Relaxed structures: P63/mmc Sm(0001) on 4H SiC(0001)A

3 cells of Sm(0001) on 4 of SiC(0001)A, with [01-10] along [11-20]; the film is strained by −2.2% and −2.2% in the plane and +1.5% along its normal. The learned potential PET-MAD placed the film on the substrate, for up to three pairs of terminations. DFT then relaxed up to 6 Å on each side of the interface, with the rest of the substrate held and the rest of the film rigid, and the same atoms of each slab alone.

The interface (C40Si40Sm12), relaxed in r2SCAN+rVV10:
92
Lattice="6.1479 0 0 -3.074 5.3243 0 0 0 48" pbc="T T F"
Si 3.072 1.773 6.505
C 1.629 0.942 7.433
C 4.512 0.941 7.43
C 3.071 3.441 7.428
C -0.004 3.549 7.566
Si 3.071 5.324 7.776
Si -1.455 2.71 8.125
Si 1.448 2.712 8.123
Si -0.003 5.225 8.125
C 3.073 5.324 9.832
C 3.073 0.009 10.004
C 1.545 2.656 10.002
C 4.6 2.656 10.002
Si -0.001 1.761 10.569
Si 3.073 1.773 10.602
Si -1.55 4.443 10.569
Si 1.548 4.443 10.569
C 0 1.775 12.472
C 3.074 1.775 12.472
C -1.537 4.437 12.472
C 1.537 4.437 12.472
Si 0 0 13.095
Si 3.074 0 13.095
Si -1.537 2.662 13.095
Si 1.537 2.662 13.095
C 0 0 14.98
C 3.074 0 14.98
C -1.537 2.662 14.98
C 1.537 2.662 14.98
Si 1.537 0.887 15.611
Si 4.611 0.887 15.611
Si 0 3.549 15.611
Si 3.074 3.549 15.611
C 1.537 0.887 17.503
C 4.611 0.887 17.503
C 0 3.549 17.503
C 3.074 3.549 17.503
Si 0 0 18.126
Si 3.074 0 18.126
Si -1.537 2.662 18.126
Si 1.537 2.662 18.126
C 0 0 20.012
C 3.074 0 20.012
C -1.537 2.662 20.012
C 1.537 2.662 20.012
Si 0 1.775 20.643
Si 3.074 1.775 20.643
Si -1.537 4.437 20.643
Si 1.537 4.437 20.643
C 0 1.775 22.535
C 3.074 1.775 22.535
C -1.537 4.437 22.535
C 1.537 4.437 22.535
Si 0 0 23.158
Si 3.074 0 23.158
Si -1.537 2.662 23.158
Si 1.537 2.662 23.158
C 0 0 25.043
C 3.074 0 25.043
C -1.537 2.662 25.043
C 1.537 2.662 25.043
Si 1.537 0.887 25.675
Si 4.611 0.885 25.674
Si 0.002 3.55 25.674
Si 3.072 3.551 25.674
C 1.538 0.888 27.551
C 4.61 0.886 27.572
C 0.003 3.549 27.573
C 3.073 3.551 27.572
Si 0 0.002 28.2
Si 3.073 0 28.2
Si -1.537 2.663 28.159
Si 1.539 2.661 28.202
C 0.027 0.019 30.061
C 3.046 0.013 30.061
C 1.542 2.631 30.065
C -1.536 2.663 30.069
Si 0.01 1.774 30.605
Si 3.07 1.767 30.607
Si -1.54 4.448 30.605
Sm 1.538 4.441 31.596
Sm 1.535 0.89 33.014
Sm -1.532 2.67 33.028
Sm 2.476 2.74 35.847
Sm 5.596 0.796 35.854
Sm -0.435 4.472 35.872
Sm 1.507 0.864 38.791
Sm 4.581 2.638 38.791
Sm 1.507 4.413 38.791
Sm 3.558 0.861 41.622
Sm 0.484 2.636 41.622
Sm 3.558 4.411 41.622

The strained slab of P63/mmc Sm(0001) alone (Sm12), relaxed in r2SCAN+rVV10:
12
Lattice="6.1479 0 0 -3.074 5.3243 0 0 0 21.6" pbc="T T F"
Sm 1.525 0.884 6.435
Sm 4.599 2.659 6.435
Sm 1.525 4.433 6.435
Sm -0.506 0.914 9.25
Sm 2.568 2.689 9.25
Sm -0.506 4.464 9.25
Sm 1.542 0.901 12.261
Sm -1.532 2.675 12.261
Sm 1.542 4.45 12.261
Sm 3.594 0.898 15.091
Sm 0.519 2.673 15.091
Sm -2.554 4.448 15.091

The interface (C40Si40Sm12), relaxed in r2SCAN+rVV10:
92
Lattice="6.1479 0 0 -3.074 5.3243 0 0 0 48" pbc="T T F"
C 1.532 0.915 6.807
C 0.015 3.538 6.818
C 3.045 3.537 6.812
Si 1.531 2.664 7.238
Si -1.545 2.845 7.313
Si -2.903 5.225 7.322
Si -0.171 5.233 7.315
C 3.09 0.01 9.222
C 6.129 0.01 9.224
C 4.609 2.639 9.223
C 1.536 2.662 9.229
Si 0.011 1.781 9.83
Si 3.061 1.78 9.83
Si -1.537 4.435 9.832
Si 1.536 4.423 9.829
C 0 1.775 11.726
C 3.074 1.775 11.726
C -1.537 4.437 11.726
C 1.537 4.437 11.726
Si 0 0 12.349
Si 3.074 0 12.349
Si -1.537 2.662 12.349
Si 1.537 2.662 12.349
C 0 0 14.234
C 3.074 0 14.234
C -1.537 2.662 14.234
C 1.537 2.662 14.234
Si 1.537 0.887 14.865
Si 4.611 0.887 14.865
Si 0 3.549 14.865
Si 3.074 3.549 14.865
C 1.537 0.887 16.757
C 4.611 0.887 16.757
C 0 3.549 16.757
C 3.074 3.549 16.757
Si 0 0 17.38
Si 3.074 0 17.38
Si -1.537 2.662 17.38
Si 1.537 2.662 17.38
C 0 0 19.266
C 3.074 0 19.266
C -1.537 2.662 19.266
C 1.537 2.662 19.266
Si 0 1.775 19.896
Si 3.074 1.775 19.896
Si -1.537 4.437 19.896
Si 1.537 4.437 19.896
C 0 1.775 21.788
C 3.074 1.775 21.788
C -1.537 4.437 21.788
C 1.537 4.437 21.788
Si 0 0 22.412
Si 3.074 0 22.412
Si -1.537 2.662 22.412
Si 1.537 2.662 22.412
C 0 0 24.297
C 3.074 0 24.297
C -1.537 2.662 24.297
C 1.537 2.662 24.297
Si 1.537 0.887 24.928
Si 4.611 0.887 24.928
Si 0 3.549 24.928
Si 3.074 3.549 24.928
C 1.546 0.885 26.828
C 4.628 0.9 26.815
C 3.051 3.538 26.819
C -0.005 3.574 26.825
Si -1.544 2.681 27.429
Si -3.064 5.311 27.426
Si 3.104 0.029 27.462
Si 1.501 2.655 27.457
C -1.552 2.706 29.292
C -3.048 5.287 29.289
C 3.149 0.073 29.384
C 1.43 2.634 29.366
Si -0.151 1.685 29.988
Si 3.039 1.898 29.967
Si 1.592 4.403 29.975
Si -1.455 4.477 29.963
C -0.506 1.319 31.811
Sm 3.591 0.413 32.327
Sm 1.179 2.567 32.477
Sm -2.492 4.383 32.652
Sm -1.011 2.02 35.236
Sm 2.09 0.289 35.701
Sm 2.043 3.847 35.749
Sm 4.106 0.251 38.547
Sm 1.032 2.026 38.547
Sm -2.042 3.801 38.547
Sm 0.01 0.249 41.377
Sm 3.084 2.023 41.377
Sm 0.01 3.798 41.377

The interface (C40Si40Sm12), relaxed in r2SCAN+rVV10:
92
Lattice="6.1479 0 0 -3.074 5.3243 0 0 0 48" pbc="T T F"
C 0.018 0.01 6.632
C 3.049 0.013 6.637
C 1.536 2.64 6.64
Si 4.608 0.702 7.141
Si 1.532 0.888 7.068
Si 0.149 3.639 7.138
Si 2.921 3.638 7.137
C -0.016 3.542 9.049
C 3.088 3.54 9.049
C 1.536 0.887 9.056
C 4.61 0.903 9.05
Si 0.014 0.008 9.634
Si 3.058 0.009 9.635
Si 1.536 2.645 9.635
Si 4.611 2.661 9.643
C 0 0 11.534
C 3.074 0 11.534
C -1.537 2.662 11.534
C 1.537 2.662 11.534
Si 0 1.775 12.164
Si 3.074 1.775 12.164
Si -1.537 4.437 12.164
Si 1.537 4.437 12.164
C 0 1.775 14.056
C 3.074 1.775 14.056
C -1.537 4.437 14.056
C 1.537 4.437 14.056
Si 0 0 14.68
Si 3.074 0 14.68
Si -1.537 2.662 14.68
Si 1.537 2.662 14.68
C 0 0 16.565
C 3.074 0 16.565
C -1.537 2.662 16.565
C 1.537 2.662 16.565
Si 1.537 0.887 17.196
Si 4.611 0.887 17.196
Si 0 3.549 17.196
Si 3.074 3.549 17.196
C 1.537 0.887 19.088
C 4.611 0.887 19.088
C 0 3.549 19.088
C 3.074 3.549 19.088
Si 0 0 19.711
Si 3.074 0 19.711
Si -1.537 2.662 19.711
Si 1.537 2.662 19.711
C 0 0 21.596
C 3.074 0 21.596
C -1.537 2.662 21.596
C 1.537 2.662 21.596
Si 0 1.775 22.227
Si 3.074 1.775 22.227
Si -1.537 4.437 22.227
Si 1.537 4.437 22.227
C 0 1.775 24.119
C 3.074 1.775 24.119
C -1.537 4.437 24.119
C 1.537 4.437 24.119
Si 0 0 24.742
Si 3.074 0 24.742
Si -1.537 2.662 24.742
Si 1.537 2.662 24.742
C 3.103 0.021 26.633
C -1.532 2.667 26.638
C 1.526 2.664 26.622
C -3.055 5.311 26.638
Si 1.556 0.892 27.251
Si 4.658 0.899 27.28
Si 3.058 3.524 27.263
Si -0.002 3.576 27.252
C 1.572 0.897 29.131
C -0.021 3.623 29.129
C 4.73 0.914 29.21
C 3.016 3.473 29.171
Si 3.149 0.09 29.799
Si 1.396 2.637 29.841
Si -1.53 2.724 29.814
Si -2.957 5.22 29.76
C 0.926 2.622 31.689
Sm 5.388 1.068 32.129
Sm 2.959 3.021 32.408
Sm -0.502 4.566 32.489
Sm 0.92 2.458 35.18
Sm 4.002 0.754 35.516
Sm -2.181 4.303 35.611
Sm -0.095 0.694 38.41
Sm 2.979 2.469 38.41
Sm -0.095 4.243 38.41
Sm 1.956 0.691 41.241
Sm -1.118 2.466 41.241
Sm 1.956 4.241 41.241
